Relaxed structures from a DFT study of N on O's site in amorphous In-Ga-Zn oxide (In:Ga:Zn = 4:1:1)

They can include metastable forms and reference structures, such as a clean host or a free molecule. Learned potentials proposed many of the starting structures, and made any amorphous part.

A periodic cell (Ga12In48NO101Zn12, charge +1), relaxed in r2SCAN:
174
Lattice="13.1745 0 0 0 13.1745 0 0 0 13.1745" pbc="T T T"
O 6.992 9.486 0.085
In 7.75 0.366 0.163
In 10.294 3.783 0.228
Zn 3.636 8.675 0.289
In 5.648 11.089 0.345
Ga 11.003 7.221 0.434
O 1.18 12.743 0.427
Ga 2.876 0.22 0.5
N 12.916 7.512 0.474
O 7.855 6.636 0.554
O 1.391 3.42 0.816
O 4.891 7.154 0.82
Ga 10.696 10.735 0.836
Ga 6.595 7.93 0.893
O 6.248 1.822 1.113
In 0.552 5.467 1.159
O 2.082 9.751 1.195
O 12.596 10.42 1.197
O 8.969 1.666 1.338
O 11.192 12.499 1.333
Zn 12.977 2.541 1.371
O 4.059 12.249 1.38
O 3.509 1.678 1.454
O 3.796 4.745 1.57
O 12.001 4.345 1.732
O 6.991 12.29 1.728
O 4.736 9.741 1.867
O 9.242 4.352 1.964
In 0.004 12.389 2.105
Zn 5.368 0.391 2.193
In 7.588 3.049 2.174
Ga 2.871 3.223 2.213
O 10.332 7.233 2.161
In 0.447 8.7 2.206
O 9.656 10.202 2.296
Ga 3.217 10.856 2.379
In 10.447 0.839 2.483
In 5.125 5.93 2.611
In 8.47 6.319 2.594
O 1.266 6.671 2.624
O 12.631 1.192 2.719
O 6.789 7.739 2.751
Zn 8.299 11.488 2.96
O 6.848 4.934 3.135
Ga 10.331 8.772 3.248
O 1.793 12.002 3.152
O 1.484 3.211 3.506
In 10.814 4.298 3.506
O 12.098 8.962 3.632
In 5.543 9.233 3.722
O 4.2 7.411 3.786
O 4.139 3.351 3.867
O 10.297 2.309 3.986
Ga 2.302 7.11 4.015
O 9.55 12.776 4.026
O 4.894 0.47 4.068
O 1.664 8.826 4.09
O 7.178 2.458 4.17
O 3.987 10.89 4.212
O 6.994 10.76 4.291
O 9.395 5.543 4.461
In 13.081 2.091 4.58
Ga 5.371 2.215 4.609
O 9.213 8.341 4.62
In 2.779 12.917 4.771
O 12.354 4.022 4.898
In 8.854 1.407 5.227
In 2.54 3.808 5.19
In 7.693 4.636 5.312
O 2.71 5.865 5.271
Zn 2.493 10.013 5.298
Zn 12.601 8.662 5.428
In 5.821 12.131 5.458
O 12.557 0.314 5.594
In 10.883 12.165 5.633
O 1.804 1.417 5.723
O 6.072 8.427 5.689
In 4.689 6.73 5.753
In 7.997 9.554 5.815
O 5.864 5.132 6.107
Zn 9.731 7.001 6.061
O 7.237 0.359 6.208
O 1.666 11.632 6.225
Zn 12.207 5.217 6.33
O 11.784 10.377 6.277
O 5.176 2.42 6.431
O 11.696 7.149 6.367
O 8.412 3.058 6.548
O 9.253 11.077 6.538
O 4.167 12.98 6.488
O 0.953 8.678 6.829
O 9.921 0.476 6.865
O 3.706 9.834 6.88
Ga 0.537 0.558 7.13
O 8.47 5.798 7.124
O 2.623 3.648 7.232
O 6.609 10.869 7.189
O 9.069 8.514 7.415
In 3.485 1.777 7.484
O 0.615 5.503 7.533
O 3.705 7.245 7.46
In 0.264 10.586 7.548
In 6.831 2.079 7.605
In 5.54 9.103 7.693
In 3.2 11.728 7.795
In 8.177 12.397 7.801
O 12.791 2.024 7.928
O 11.324 4.752 8.037
Zn 6.303 5.404 7.994
Ga 2.56 8.644 7.952
In 10.333 10.054 8.131
In 9.342 4.238 8.232
In 12.891 7.333 8.194
O 2.049 0.412 8.327
In 2.652 5.513 8.264
O 12.725 12.448 8.264
In 11.042 0.959 8.534
O 6.458 7.332 8.517
In 13.104 3.9 8.829
O 12.192 9.333 8.864
O 2.013 10.262 8.871
O 6.986 3.713 8.982
O 7.148 0.601 9.078
In 8.498 7.441 9.099
O 9.664 2.405 9.2
O 4.573 5.331 9.17
O 1.713 7.461 9.162
O 9.822 11.946 9.153
O 4.216 1.864 9.474
O 4.56 9.055 9.535
O 4.122 12.201 9.669
O 1.58 4.696 10.007
O 9.235 5.659 9.968
O 9.69 9.098 10.093
Zn 13.079 12.127 10.164
In 5.19 3.684 10.314
O 12.35 6.907 10.274
In 5.256 7.205 10.341
In 2.522 0.55 10.41
In 5.584 0.298 10.536
O 11.746 0.499 10.54
In 3.375 10.438 10.559
In 8.23 2.301 10.676
O 12.124 3.726 10.733
Zn 11.092 5.436 10.688
In 11.692 8.888 10.946
O 7.471 7.696 11.029
In 1.337 6.845 11.077
O 1.625 11.762 11.063
O 0.999 1.809 11.195
In 10.22 12.306 11.196
Ga 12.31 2.02 11.426
O 6.239 2.143 11.397
O 12.137 10.942 11.439
O 5.877 5.464 11.554
O 3.482 7.367 11.65
O 9.002 0.704 11.727
In 1.777 3.609 11.835
In 8.028 5.724 11.854
In 8.585 9.292 11.947
O 3.857 3.628 12.016
O 3.747 0.659 12.095
O 6.433 12.403 12.098
O 8.603 3.736 12.169
O 0.238 8.276 12.418
O 4.033 10.242 12.424
O 1.768 5.582 12.632
O 10.474 5.779 12.579
O 9.391 11.175 12.699
In 4.027 5.616 12.786
O 10.488 8.804 12.797
In 0.797 10.761 12.777
Zn 4.833 2.215 12.997
O 11.666 2.217 13.12

A periodic cell (Ga12In48NO101Zn12, charge +1), relaxed in HSE06:
174
Lattice="13.1745 0 0 0 13.1745 0 0 0 13.1745" pbc="T T T"
O 7.021 9.483 0.085
In 7.732 0.364 0.177
In 10.303 3.812 0.215
Zn 3.645 8.682 0.287
In 5.66 11.075 0.338
Ga 11.012 7.218 0.435
O 1.189 12.757 0.437
Ga 2.889 0.224 0.495
O 7.835 6.603 0.533
N 12.919 7.515 0.471
O 1.39 3.441 0.828
O 4.903 7.154 0.808
Ga 6.609 7.925 0.88
Ga 10.72 10.777 0.87
O 6.254 1.816 1.117
In 0.547 5.486 1.15
O 2.083 9.774 1.175
O 12.606 10.442 1.201
O 8.952 1.61 1.371
O 3.507 1.687 1.44
Zn 12.964 2.574 1.384
O 4.062 12.242 1.365
O 11.22 12.518 1.394
O 3.826 4.742 1.563
O 6.994 12.268 1.723
O 12.003 4.375 1.751
O 9.244 4.316 1.947
O 4.745 9.744 1.867
O 10.285 7.246 2.137
In 0.028 12.427 2.116
Zn 5.375 0.368 2.196
In 7.604 3.013 2.197
Ga 2.881 3.23 2.207
In 0.457 8.703 2.191
O 9.681 10.216 2.311
Ga 3.222 10.859 2.378
In 10.442 0.841 2.526
In 5.152 5.933 2.59
In 8.465 6.276 2.555
O 1.333 6.691 2.563
O 12.629 1.221 2.741
O 6.808 7.734 2.734
Zn 8.302 11.487 2.98
O 6.852 4.917 3.115
Ga 10.327 8.761 3.246
O 1.802 12.026 3.154
O 1.519 3.213 3.528
In 10.805 4.277 3.51
O 12.104 8.895 3.614
In 5.559 9.228 3.712
O 4.238 7.399 3.776
O 4.159 3.33 3.862
O 10.223 2.322 3.98
Ga 2.335 7.122 3.973
O 4.906 0.45 4.077
O 1.687 8.827 4.062
O 9.559 12.778 4.063
O 7.173 2.444 4.179
O 3.979 10.873 4.202
O 6.988 10.758 4.309
O 9.381 5.535 4.428
In 13.138 2.094 4.592
Ga 5.376 2.193 4.618
O 9.238 8.378 4.652
In 2.787 12.895 4.788
O 12.334 3.988 4.898
In 2.598 3.836 5.173
O 2.723 5.881 5.232
In 8.845 1.407 5.252
In 7.698 4.645 5.316
Zn 2.494 10 5.305
Zn 12.569 8.665 5.434
In 5.829 12.131 5.478
O 12.544 0.344 5.615
O 1.809 1.389 5.734
O 6.062 8.443 5.691
In 10.883 12.182 5.668
In 4.685 6.748 5.753
In 8 9.567 5.831
O 5.869 5.158 6.086
Zn 9.726 7.015 6.07
O 7.245 0.349 6.224
O 1.667 11.621 6.229
Zn 12.208 5.204 6.328
O 11.788 10.395 6.269
O 5.176 2.387 6.439
O 11.696 7.14 6.383
O 4.165 12.955 6.488
O 8.388 3.061 6.551
O 9.258 11.08 6.566
O 0.953 8.687 6.837
O 9.921 0.482 6.896
O 3.703 9.832 6.897
Ga 0.531 0.557 7.143
O 8.475 5.79 7.101
O 2.651 3.66 7.2
O 6.615 10.861 7.198
O 3.673 7.226 7.445
O 9.048 8.523 7.438
In 3.474 1.781 7.482
O 0.602 5.498 7.55
In 0.26 10.583 7.544
In 6.828 2.078 7.616
In 5.536 9.112 7.693
In 3.186 11.727 7.798
In 8.177 12.397 7.816
O 12.804 2.02 7.969
O 11.306 4.699 8.01
Zn 6.28 5.406 7.984
Ga 2.569 8.646 7.977
In 10.321 10.051 8.148
In 9.324 4.248 8.23
In 12.903 7.346 8.186
O 2.055 0.415 8.33
In 2.634 5.504 8.265
O 12.735 12.44 8.267
In 11.039 1.011 8.54
O 6.445 7.34 8.524
In 13.082 3.91 8.839
O 12.177 9.338 8.854
O 2.008 10.272 8.88
O 6.953 3.72 8.967
O 7.122 0.589 9.067
In 8.478 7.463 9.12
O 9.613 2.408 9.192
O 4.548 5.329 9.167
O 1.707 7.457 9.17
O 9.791 11.919 9.174
O 4.197 1.87 9.47
O 4.512 9.035 9.509
O 4.125 12.205 9.665
O 1.566 4.678 10.005
O 9.217 5.676 9.954
O 9.688 9.097 10.098
O 12.346 6.915 10.25
Zn 13.077 12.121 10.163
In 5.175 3.685 10.301
In 5.221 7.194 10.321
In 2.522 0.56 10.407
In 5.58 0.302 10.535
O 11.723 0.508 10.54
In 3.385 10.457 10.555
In 8.229 2.301 10.699
O 12.086 3.714 10.709
Zn 11.079 5.451 10.684
In 11.693 8.885 10.941
O 7.471 7.701 11.034
In 1.328 6.835 11.074
O 1.639 11.774 11.075
O 0.999 1.819 11.206
In 10.203 12.315 11.186
Ga 12.31 2.027 11.424
O 6.233 2.152 11.374
O 12.167 10.925 11.437
O 5.862 5.471 11.529
O 3.476 7.34 11.643
O 8.97 0.688 11.733
In 1.788 3.608 11.842
In 7.992 5.719 11.828
O 3.859 3.64 12.01
In 8.61 9.279 11.957
O 3.74 0.668 12.085
O 8.623 3.755 12.145
O 6.412 12.422 12.112
O 0.227 8.234 12.427
O 4.087 10.212 12.39
O 1.752 5.572 12.618
O 10.512 5.771 12.581
O 9.452 11.161 12.697
In 4.024 5.618 12.785
O 10.496 8.764 12.759
In 0.786 10.796 12.782
Zn 4.837 2.217 12.995
O 11.667 2.255 13.114

A periodic cell (Ga12In48NO101Zn12, net moment 1 μB), relaxed in r2SCAN:
174
Lattice="13.1745 0 0 0 13.1745 0 0 0 13.1745" pbc="T T T"
In 7.703 0.378 0.193
In 10.291 3.754 0.286
Zn 3.642 8.626 0.302
In 5.652 11.025 0.308
Ga 2.914 0.152 0.446
O 1.208 12.701 0.381
O 7.831 6.621 0.557
Ga 11.037 7.152 0.592
O 1.421 3.356 0.787
Ga 10.694 10.726 0.841
O 4.846 7.016 0.943
Ga 6.526 7.879 0.96
O 6.226 1.815 1.108
O 12.606 10.443 1.129
O 4.197 4.207 1.232
N 12.848 7.182 1.242
Zn 12.976 2.482 1.335
O 2.094 9.704 1.25
O 11.169 12.498 1.337
O 8.951 1.681 1.379
In 0.69 5.323 1.378
O 4.071 12.176 1.357
O 3.486 1.534 1.523
O 6.968 12.267 1.728
O 12.023 4.226 1.817
O 4.769 9.672 1.84
O 9.216 4.361 2.003
In 0.005 12.396 2.044
Ga 2.869 3.136 2.14
Zn 5.322 0.369 2.174
In 7.533 3.086 2.156
O 10.25 7.243 2.267
In 0.396 8.91 2.266
O 9.651 10.227 2.318
Ga 3.232 10.797 2.361
In 10.43 0.828 2.51
O 2.347 5.846 2.536
In 4.813 5.579 2.65
In 8.386 6.329 2.62
O 12.624 1.165 2.708
O 7.007 7.97 2.746
Zn 8.267 11.483 2.969
O 6.767 4.976 3.132
O 1.75 11.939 3.129
Ga 10.276 8.802 3.298
O 1.525 3.108 3.485
In 10.784 4.291 3.541
O 12.049 9.087 3.697
In 5.583 9.2 3.719
O 4.176 3.513 3.827
O 4.357 7.319 3.817
Ga 2.455 7.003 3.925
O 10.342 2.291 4.045
O 1.659 8.62 3.98
O 9.514 12.786 4.048
O 4.866 0.506 4.056
O 7.164 2.495 4.17
O 3.915 10.787 4.18
O 6.966 10.795 4.324
O 9.365 5.542 4.497
In 13.056 2.08 4.567
Ga 5.345 2.256 4.578
O 9.252 8.396 4.736
In 2.721 12.856 4.75
O 12.423 4.065 4.858
In 2.489 3.9 5.131
In 8.837 1.419 5.246
In 7.676 4.621 5.317
Zn 2.415 9.9 5.279
O 2.718 5.929 5.389
Zn 12.466 8.678 5.499
In 5.815 12.162 5.474
O 12.52 0.313 5.586
O 1.769 1.373 5.707
O 6.104 8.453 5.731
In 10.849 12.171 5.659
In 4.758 6.747 5.8
In 7.978 9.588 5.869
O 5.875 5.109 6.148
Zn 9.694 7.01 6.122
O 7.218 0.383 6.233
O 1.649 11.569 6.186
Zn 12.197 5.223 6.319
O 11.746 10.396 6.326
O 5.145 2.418 6.396
O 11.662 7.148 6.421
O 4.129 12.963 6.444
O 8.394 3.06 6.569
O 9.23 11.101 6.579
O 0.967 8.714 6.761
O 9.894 0.492 6.888
O 3.705 9.834 6.857
Ga 0.506 0.569 7.117
O 2.588 3.657 7.164
O 8.46 5.806 7.181
O 6.579 10.903 7.223
In 3.431 1.779 7.414
O 0.596 5.53 7.503
O 3.774 7.29 7.495
O 9.055 8.543 7.483
In 6.783 2.095 7.612
In 0.255 10.6 7.563
In 5.524 9.121 7.734
In 3.19 11.721 7.78
In 8.146 12.412 7.841
O 12.778 2.044 7.904
Ga 2.549 8.643 7.914
O 11.313 4.709 7.994
Zn 6.347 5.431 8.02
In 2.657 5.528 8.22
In 12.898 7.329 8.239
In 10.32 10.069 8.197
O 12.691 12.469 8.243
O 2.032 0.407 8.291
In 9.335 4.24 8.275
In 11.024 1.004 8.527
O 6.489 7.358 8.543
In 13.105 3.92 8.807
O 12.204 9.327 8.844
O 2.013 10.252 8.847
O 6.991 3.718 8.99
O 7.129 0.636 9.104
O 4.582 5.342 9.133
O 1.743 7.432 9.116
In 8.543 7.433 9.152
O 9.759 11.928 9.189
O 9.655 2.423 9.251
O 4.221 1.854 9.391
O 4.591 9.082 9.598
O 4.125 12.193 9.65
O 1.6 4.67 9.911
O 9.289 5.643 10.021
O 9.769 9.057 10.175
Zn 13.038 12.221 10.164
In 5.152 3.668 10.258
O 12.402 6.929 10.35
In 5.286 7.206 10.341
In 2.516 0.608 10.379
O 11.685 0.558 10.511
In 5.548 0.306 10.564
In 3.317 10.45 10.555
In 8.2 2.284 10.702
O 12.173 3.772 10.751
Zn 11.141 5.483 10.781
O 7.519 7.644 11.042
In 11.825 8.974 10.978
O 1.612 11.891 10.967
In 1.404 7.051 11.124
O 0.978 1.836 11.186
In 10.191 12.29 11.227
Ga 12.292 2.044 11.4
O 6.203 2.169 11.404
O 12.024 11.093 11.422
O 5.877 5.436 11.524
O 3.55 7.341 11.694
O 8.971 0.685 11.768
In 1.668 3.705 11.764
O 0.664 8.9 11.788
O 3.753 3.626 11.858
In 8.003 5.685 11.876
In 8.658 9.178 12.035
O 3.759 0.697 12.072
O 6.41 12.399 12.11
O 8.61 3.716 12.206
O 3.92 10.255 12.447
O 1.645 5.649 12.646
In 4.047 5.557 12.748
O 10.561 5.747 12.683
In 0.864 10.764 12.673
O 9.372 11.093 12.722
O 10.639 8.742 12.886
Zn 4.774 2.361 13.049
O 11.655 2.2 13.102
O 6.912 9.376 13.166

A periodic cell (Ga12In48NO101Zn12, net moment 1 μB), relaxed in HSE06:
174
Lattice="13.1745 0 0 0 13.1745 0 0 0 13.1745" pbc="T T T"
O 6.954 9.385 0.02
In 7.697 0.364 0.204
In 10.311 3.809 0.267
Zn 3.662 8.639 0.32
In 5.668 11.02 0.312
Ga 2.923 0.155 0.434
O 1.216 12.705 0.391
O 7.837 6.597 0.545
Ga 11.042 7.176 0.597
O 1.418 3.385 0.784
O 4.878 7.015 0.934
Ga 10.701 10.762 0.87
Ga 6.557 7.873 0.954
O 6.239 1.815 1.11
O 12.61 10.469 1.142
O 4.191 4.238 1.235
N 12.855 7.217 1.242
Zn 12.962 2.52 1.342
In 0.682 5.353 1.333
O 2.098 9.72 1.255
O 4.07 12.177 1.347
O 8.932 1.611 1.413
O 11.192 12.514 1.393
O 3.494 1.556 1.483
O 6.967 12.25 1.727
O 12.031 4.268 1.827
O 4.781 9.682 1.847
O 9.232 4.325 1.986
Ga 2.869 3.151 2.113
In 0.024 12.435 2.055
Zn 5.324 0.363 2.174
In 7.566 3.042 2.182
O 10.22 7.263 2.25
In 0.399 8.937 2.273
O 9.664 10.24 2.334
Ga 3.234 10.803 2.362
O 2.321 5.865 2.489
In 10.427 0.826 2.551
In 4.869 5.579 2.635
In 8.397 6.293 2.597
O 12.623 1.199 2.722
O 7.013 7.939 2.746
Zn 8.265 11.486 2.99
O 6.796 4.947 3.112
O 1.753 11.968 3.134
Ga 10.27 8.8 3.304
O 1.576 3.088 3.498
In 10.788 4.263 3.543
O 12.047 9.053 3.697
In 5.599 9.187 3.708
O 4.219 3.513 3.817
O 4.375 7.298 3.793
Ga 2.467 7.006 3.873
O 10.268 2.299 4.037
O 1.664 8.616 3.974
O 4.881 0.494 4.063
O 9.523 12.783 4.085
O 7.167 2.479 4.183
O 3.895 10.77 4.175
O 6.954 10.789 4.342
O 9.365 5.522 4.47
In 13.124 2.071 4.576
Ga 5.355 2.243 4.587
O 9.261 8.418 4.758
In 2.729 12.82 4.771
O 12.409 4.017 4.861
In 2.557 3.925 5.094
In 8.831 1.413 5.272
In 7.688 4.624 5.326
O 2.716 5.941 5.335
Zn 2.422 9.874 5.299
Zn 12.448 8.677 5.514
In 5.827 12.165 5.491
O 12.506 0.325 5.59
O 1.769 1.326 5.716
O 6.085 8.459 5.729
In 10.85 12.177 5.693
In 4.737 6.753 5.788
In 7.974 9.591 5.883
O 5.882 5.138 6.121
Zn 9.692 7.019 6.133
O 7.229 0.367 6.25
O 1.647 11.549 6.201
Zn 12.207 5.211 6.314
O 11.748 10.405 6.335
O 5.152 2.379 6.407
O 11.664 7.137 6.44
O 4.127 12.928 6.443
O 8.376 3.056 6.575
O 9.229 11.098 6.597
O 0.966 8.703 6.806
O 9.895 0.489 6.919
O 3.697 9.821 6.883
Ga 0.502 0.545 7.118
O 2.631 3.662 7.103
O 8.457 5.795 7.156
O 6.585 10.884 7.232
In 3.423 1.78 7.412
O 0.584 5.528 7.524
O 3.735 7.251 7.473
O 9.038 8.545 7.504
In 6.788 2.091 7.625
In 0.254 10.584 7.574
In 5.519 9.122 7.729
In 3.178 11.712 7.788
O 12.79 2.025 7.914
In 8.143 12.402 7.858
O 11.299 4.633 7.952
Zn 6.33 5.437 8.004
Ga 2.572 8.633 7.971
In 2.642 5.496 8.223
In 12.919 7.338 8.241
In 10.31 10.064 8.203
O 12.702 12.454 8.24
O 2.04 0.407 8.293
In 9.319 4.258 8.276
In 11.018 1.076 8.522
O 6.478 7.37 8.556
In 13.086 3.905 8.796
O 12.187 9.328 8.845
O 2.008 10.253 8.869
O 6.954 3.726 8.975
O 7.102 0.618 9.093
O 4.565 5.345 9.138
O 1.753 7.397 9.15
O 9.598 2.433 9.238
In 8.524 7.464 9.18
O 9.713 11.88 9.212
O 4.2 1.856 9.391
O 4.501 9.04 9.553
O 4.131 12.188 9.645
O 1.638 4.494 9.831
O 9.281 5.671 10.005
In 5.135 3.667 10.242
O 9.764 9.06 10.187
Zn 13.029 12.241 10.157
O 12.41 6.953 10.34
In 5.24 7.192 10.316
In 2.509 0.621 10.373
O 11.657 0.584 10.494
In 5.544 0.308 10.564
In 3.324 10.473 10.563
In 8.201 2.29 10.73
O 12.14 3.767 10.715
Zn 11.145 5.508 10.776
In 11.813 8.991 10.971
O 1.612 11.906 10.975
O 7.518 7.662 11.057
O 0.97 1.827 11.222
In 1.4 7.124 11.158
In 10.178 12.3 11.212
Ga 12.288 2.059 11.398
O 6.199 2.179 11.38
O 12.019 11.115 11.414
O 5.866 5.454 11.503
In 1.689 3.697 11.744
O 3.541 7.33 11.714
O 8.947 0.675 11.769
O 0.64 8.942 11.794
O 3.766 3.644 11.865
In 7.973 5.695 11.853
In 8.677 9.188 12.046
O 3.753 0.695 12.052
O 6.392 12.414 12.123
O 8.638 3.751 12.18
O 3.987 10.226 12.42
O 1.591 5.639 12.579
In 4.064 5.564 12.748
O 10.614 5.766 12.683
In 0.815 10.803 12.666
O 9.408 11.103 12.725
O 10.646 8.743 12.869
Zn 4.785 2.357 13.046
O 11.649 2.249 13.094

A periodic cell (Ga12In48NO101Zn12, charge -1), relaxed in r2SCAN:
174
Lattice="13.1745 0 0 0 13.1745 0 0 0 13.1745" pbc="T T T"
O 6.915 9.373 0.014
In 7.711 0.362 0.206
In 10.315 3.811 0.295
Zn 3.651 8.655 0.314
In 5.654 11.031 0.316
Ga 2.915 0.168 0.445
O 1.2 12.738 0.418
O 7.786 6.588 0.577
Ga 11.166 7.176 0.606
O 1.405 3.415 0.776
Ga 10.698 10.718 0.843
N 13.007 7.263 0.894
O 4.845 7.007 0.971
Ga 6.517 7.873 0.976
O 6.232 1.809 1.112
O 12.611 10.452 1.143
O 4.226 4.201 1.22
O 2.091 9.733 1.238
In 0.675 5.427 1.274
O 8.932 1.652 1.408
Zn 12.98 2.524 1.356
O 4.064 12.189 1.367
O 11.167 12.494 1.356
O 3.483 1.566 1.498
O 6.957 12.258 1.741
O 12.014 4.25 1.813
O 4.76 9.679 1.847
O 9.219 4.352 2.017
Ga 2.845 3.174 2.096
In 13.171 12.391 2.079
Zn 5.315 0.378 2.179
In 7.54 3.082 2.161
O 10.252 7.259 2.241
In 0.369 8.804 2.19
O 9.66 10.231 2.334
Ga 3.216 10.803 2.368
In 10.438 0.838 2.517
O 2.353 5.793 2.517
In 8.41 6.335 2.615
O 12.622 1.179 2.709
In 4.835 5.559 2.655
O 7.016 7.977 2.759
Zn 8.27 11.476 2.972
O 1.754 11.953 3.14
O 6.793 4.982 3.157
Ga 10.293 8.792 3.298
O 1.551 3.035 3.478
In 10.807 4.295 3.548
O 12.067 9.065 3.693
In 5.577 9.194 3.722
O 4.2 3.551 3.823
O 4.359 7.313 3.805
Ga 2.451 7.006 3.863
O 1.664 8.626 3.943
O 9.505 12.788 4.049
O 4.854 0.518 4.059
O 10.348 2.297 4.06
O 7.158 2.486 4.169
O 3.911 10.783 4.19
O 6.962 10.789 4.331
O 9.387 5.54 4.51
In 13.063 2.061 4.582
Ga 5.337 2.27 4.579
O 9.264 8.393 4.743
In 2.714 12.842 4.766
O 12.458 4.058 4.865
In 2.476 3.943 5.07
In 8.829 1.421 5.244
In 7.675 4.635 5.318
Zn 2.41 9.863 5.292
O 2.673 5.962 5.353
Zn 12.477 8.654 5.496
In 5.805 12.162 5.466
O 12.515 0.268 5.562
In 10.837 12.15 5.649
O 1.744 1.337 5.726
O 6.09 8.441 5.738
In 4.715 6.739 5.794
In 7.971 9.571 5.868
Zn 9.703 7.005 6.131
O 7.211 0.375 6.228
O 5.87 5.126 6.152
O 1.644 11.545 6.195
Zn 12.213 5.231 6.322
O 11.739 10.376 6.327
O 5.143 2.404 6.399
O 4.121 12.949 6.449
O 11.666 7.144 6.45
O 8.377 3.061 6.567
O 9.22 11.089 6.58
O 0.972 8.675 6.807
O 9.884 0.48 6.876
O 3.686 9.804 6.869
Ga 0.492 0.525 7.111
O 2.618 3.674 7.081
O 8.448 5.809 7.185
O 6.57 10.894 7.228
In 3.404 1.79 7.401
O 0.58 5.527 7.548
O 3.743 7.242 7.5
O 9.049 8.54 7.492
In 6.774 2.09 7.619
In 0.249 10.573 7.566
In 5.512 9.119 7.734
In 3.189 11.704 7.791
In 8.135 12.406 7.833
O 12.741 1.998 7.867
O 11.3 4.657 7.961
Zn 6.339 5.449 8.022
Ga 2.571 8.611 7.996
In 2.644 5.481 8.247
In 10.316 10.069 8.198
O 2.025 0.402 8.292
In 9.321 4.24 8.28
In 12.925 7.331 8.283
O 12.681 12.442 8.25
In 10.996 0.975 8.53
O 6.484 7.381 8.569
In 13.074 3.859 8.785
O 1.986 10.251 8.849
O 12.189 9.319 8.854
O 6.989 3.725 8.986
O 7.117 0.618 9.098
O 9.635 2.414 9.246
O 4.585 5.345 9.15
O 1.765 7.368 9.206
In 8.545 7.449 9.174
O 9.76 11.947 9.183
O 4.231 1.841 9.372
O 4.466 9.041 9.551
O 4.114 12.162 9.663
O 1.692 4.311 9.759
O 9.307 5.655 10.02
O 9.764 9.086 10.185
Zn 13.031 12.238 10.178
In 5.154 3.661 10.254
In 5.263 7.213 10.35
In 2.515 0.619 10.372
O 12.423 6.969 10.417
O 11.671 0.575 10.514
In 5.54 0.289 10.565
In 3.23 10.434 10.582
In 8.204 2.293 10.72
O 12.177 3.783 10.758
Zn 11.158 5.511 10.821
In 11.834 9.02 10.997
O 1.6 11.938 10.983
O 7.53 7.658 11.061
In 10.176 12.298 11.233
O 0.96 1.78 11.261
In 1.395 7.192 11.272
Ga 12.283 2.051 11.425
O 6.209 2.159 11.394
O 11.996 11.129 11.441
O 5.883 5.451 11.521
O 0.796 9.135 11.549
In 1.701 3.658 11.724
O 8.972 0.694 11.779
O 3.582 7.409 11.754
O 3.785 3.61 11.861
In 8.019 5.7 11.888
O 3.765 0.692 12.064
In 8.669 9.186 12.064
O 6.421 12.397 12.113
O 8.623 3.727 12.217
O 3.95 10.279 12.437
O 1.759 5.596 12.526
In 4.055 5.561 12.747
O 10.523 5.799 12.691
In 0.865 10.82 12.719
O 9.35 11.119 12.745
O 10.65 8.783 12.901
O 11.643 2.219 13.122
Zn 4.788 2.365 13.058
